Relaxed structures from a DFT study of CH3NCH adsorbed on Co(0001)

They can include metastable forms and reference structures, such as a clean host or a free molecule. Learned potentials proposed many of the starting structures, and made any amorphous part.

A slab (C2Co64H4N, net moment 103.4 μB), relaxed in rev-vdW-DF2 with the first 32 atoms held:
71
Lattice="9.913 0 0 -4.9565 8.5849 0 0 0 22.5" pbc="T T F"
Co 0 1.431 6
Co 2.478 1.431 6
Co 4.957 1.431 6
Co 7.435 1.431 6
Co -1.239 3.577 6
Co 1.239 3.577 6
Co 3.717 3.577 6
Co 6.196 3.577 6
Co -2.478 5.723 6
Co 0 5.723 6
Co 2.478 5.723 6
Co 4.957 5.723 6
Co -3.717 7.87 6
Co -1.239 7.87 6
Co 1.239 7.87 6
Co 3.717 7.87 6
Co 1.239 0.715 8.001
Co 3.717 0.715 8.001
Co 6.196 0.715 8.001
Co 8.674 0.715 8.001
Co 0 2.862 8.001
Co 2.478 2.862 8.001
Co 4.957 2.862 8.001
Co 7.435 2.862 8.001
Co -1.239 5.008 8.001
Co 1.239 5.008 8.001
Co 3.717 5.008 8.001
Co 6.196 5.008 8.001
Co -2.478 7.154 8.001
Co 0 7.154 8.001
Co 2.478 7.154 8.001
Co 4.957 7.154 8.001
Co 0.003 1.418 10.04
Co 2.487 1.436 10.036
Co 4.959 1.435 10.037
Co 7.441 1.419 10.041
Co -1.233 3.57 10.031
Co 1.242 3.57 10.028
Co 3.724 3.592 10.046
Co 6.204 3.57 10.028
Co -2.468 5.725 10.029
Co 0.003 5.724 10.029
Co -3.71 7.871 10.036
Co -1.233 7.873 10.03
Co 1.244 7.872 10.037
Co 2.482 5.726 10.055
Co 4.966 5.726 10.056
Co 3.722 7.853 10.062
Co 1.271 0.731 11.971
Co 3.721 0.719 11.977
Co 6.171 0.73 11.973
Co 8.676 0.697 12.018
Co -0.001 2.839 11.967
Co 7.446 2.841 11.968
Co 2.483 2.881 11.974
Co 4.961 2.879 11.974
Co -1.235 4.993 11.97
Co 1.205 4.98 11.96
Co 3.725 5.047 12.031
Co 6.239 4.98 11.963
Co -2.455 7.145 11.972
Co -0.013 7.146 11.972
Co 2.365 7.139 12.071
Co 5.08 7.146 12.071
C 3.725 7.903 13.393
N 3.716 6.534 13.485
H 3.729 8.445 14.357
H 3.763 4.826 14.732
C 3.709 5.917 14.829
H 2.778 6.19 15.347
H 4.579 6.276 15.4

A slab (C2Co64H4N, net moment 103.5 μB), relaxed in rev-vdW-DF2 with the first 32 atoms held:
71
Lattice="9.913 0 0 -4.9565 8.5849 0 0 0 22.5" pbc="T T F"
Co 0 1.431 6
Co 2.478 1.431 6
Co 4.957 1.431 6
Co 7.435 1.431 6
Co -1.239 3.577 6
Co 1.239 3.577 6
Co 3.717 3.577 6
Co 6.196 3.577 6
Co -2.478 5.723 6
Co 0 5.723 6
Co 2.478 5.723 6
Co 4.957 5.723 6
Co -3.717 7.87 6
Co -1.239 7.87 6
Co 1.239 7.87 6
Co 3.717 7.87 6
Co 1.239 0.715 8.001
Co 3.717 0.715 8.001
Co 6.196 0.715 8.001
Co 8.674 0.715 8.001
Co 0 2.862 8.001
Co 2.478 2.862 8.001
Co 4.957 2.862 8.001
Co 7.435 2.862 8.001
Co -1.239 5.008 8.001
Co 1.239 5.008 8.001
Co 3.717 5.008 8.001
Co 6.196 5.008 8.001
Co -2.478 7.154 8.001
Co 0 7.154 8.001
Co 2.478 7.154 8.001
Co 4.957 7.154 8.001
Co 0.011 1.43 10.032
Co 2.481 1.429 10.031
Co -1.232 3.577 10.036
Co 1.246 3.58 10.03
Co 3.722 3.579 10.036
Co -2.481 5.71 10.045
Co 0.009 5.73 10.034
Co 2.482 5.73 10.035
Co 4.97 5.711 10.045
Co -3.711 7.863 10.033
Co -1.236 7.864 10.027
Co 1.246 7.878 10.033
Co 3.726 7.863 10.027
Co 4.959 1.437 10.062
Co 7.446 1.437 10.063
Co 6.201 3.56 10.058
Co 1.244 0.702 11.971
Co 3.692 0.693 11.974
Co 6.202 0.749 12.03
Co 8.71 0.695 11.974
Co 0.023 2.854 11.973
Co 2.466 2.853 11.972
Co -1.198 5.028 11.962
Co 1.244 5.012 11.977
Co 3.686 5.028 11.964
Co 6.197 4.981 12.019
Co -2.478 7.135 11.968
Co 4.966 7.137 11.968
Co 0.006 7.176 11.969
Co 2.48 7.175 11.971
Co 4.846 2.851 12.075
Co 7.555 2.856 12.078
C 6.195 2.107 13.426
N 6.2 3.477 13.481
H 6.191 1.591 14.403
H 6.165 5.218 14.685
C 6.199 4.128 14.809
H 7.118 3.852 15.347
H 5.315 3.799 15.375

A slab (C2Co64H4N, net moment 103.2 μB), relaxed in rev-vdW-DF2 with the first 32 atoms held:
71
Lattice="9.913 0 0 -4.9565 8.5849 0 0 0 22.5" pbc="T T F"
Co 0 1.431 6
Co 2.478 1.431 6
Co 4.957 1.431 6
Co 7.435 1.431 6
Co -1.239 3.577 6
Co 1.239 3.577 6
Co 3.717 3.577 6
Co 6.196 3.577 6
Co -2.478 5.723 6
Co 0 5.723 6
Co 2.478 5.723 6
Co 4.957 5.723 6
Co -3.717 7.87 6
Co -1.239 7.87 6
Co 1.239 7.87 6
Co 3.717 7.87 6
Co 1.239 0.715 8.001
Co 3.717 0.715 8.001
Co 6.196 0.715 8.001
Co 8.674 0.715 8.001
Co 0 2.862 8.001
Co 2.478 2.862 8.001
Co 4.957 2.862 8.001
Co 7.435 2.862 8.001
Co -1.239 5.008 8.001
Co 1.239 5.008 8.001
Co 3.717 5.008 8.001
Co 6.196 5.008 8.001
Co -2.478 7.154 8.001
Co 0 7.154 8.001
Co 2.478 7.154 8.001
Co 4.957 7.154 8.001
Co 0.009 1.435 10.043
Co 2.491 1.418 10.046
Co 4.95 1.418 10.047
Co 7.447 1.433 10.033
Co -1.227 3.582 10.048
Co 1.25 3.572 10.036
Co 3.726 3.571 10.037
Co 6.202 3.568 10.029
Co -2.469 5.719 10.032
Co 2.488 5.718 10.034
Co 4.966 5.722 10.032
Co -3.713 7.878 10.016
Co 1.242 7.859 10.041
Co 3.724 7.867 10.034
Co 0.011 5.729 10.053
Co -1.234 7.865 10.072
Co 6.247 0.731 11.947
Co 1.238 0.71 11.975
Co 8.69 0.71 11.98
Co 0.016 2.866 11.985
Co 2.491 2.853 11.976
Co 4.965 2.861 11.971
Co 7.446 2.87 11.977
Co -1.232 5.007 11.992
Co 1.258 5.001 11.979
Co 3.722 5.003 11.975
Co 6.187 4.987 11.966
Co -2.541 7.103 12.005
Co 2.498 7.144 11.974
Co 4.963 7.147 11.97
Co 3.731 0.737 12.076
Co 0.044 7.145 12.082
C -1.427 7.087 13.524
N -0.711 8.233 13.609
H -1.492 6.458 14.428
H 5.725 0.738 14.648
C 4.895 0.051 14.863
H 0.322 7.751 15.395
H 4.16 0.575 15.494
